Relaxed crystal structures

NbV2O6 (P1), relaxed in r2SCAN+U:
{"group": "P1", "cell": {"a": 3.711, "b": 5.093, "c": 6.162, "alpha": 67.98, "beta": 78.98, "gamma": 73.45}, "sites": [["Nb", "1a", 0, 0, 0], ["V", "1a", 0.3405, 0.2133, 0.3736], ["V", "1a", 0.9688, 0.6927, 0.5639], ["O", "1a", 0.1274, 0.2771, 0.6838], ["O", "1a", 0.1777, 0.6304, 0.2644], ["O", "1a", 0.4741, 0.1386, 0.0553], ["O", "1a", 0.4928, 0.7565, 0.5475], ["O", "1a", 0.892, 0.1128, 0.3434], ["O", "1a", 0.9295, 0.7656, 0.857]]}

NbV2O6 (Amm2), relaxed in r2SCAN+U:
{"group": "Amm2", "cell": {"a": 9.039, "b": 6.489, "c": 6.569}, "sites": [["Nb", "2a", 0, 0, 0], ["Nb", "2b", 0.5, 0, 0.45], ["V", "4c", 0.1649, 0, 0.4937], ["V", "4c", 0.3329, 0, 0.9591], ["O", "2a", 0, 0, 0.287], ["O", "2a", 0, 0, 0.6786], ["O", "4c", 0.3333, 0, 0.2825], ["O", "4c", 0.3378, 0, 0.691], ["O", "4e", 0.5, 0.1946, 0.9891], ["O", "8f", 0.169, 0.1967, 0.9804]]}

BaAg2MnV2O8 (P-3), relaxed in r2SCAN+U:
{"group": "P-3", "cell": {"a": 5.557, "c": 7.286}, "sites": [["Ag", "2d", "1/3", "2/3", 0.3183], ["Ba", "1a", 0, 0, 0], ["Mn", "1b", 0, 0, 0.5], ["V", "2d", "1/3", "2/3", 0.7548], ["O", "2d", "1/3", "2/3", 0.9848], ["O", "6g", 0.0866, 0.3366, 0.6821]]}
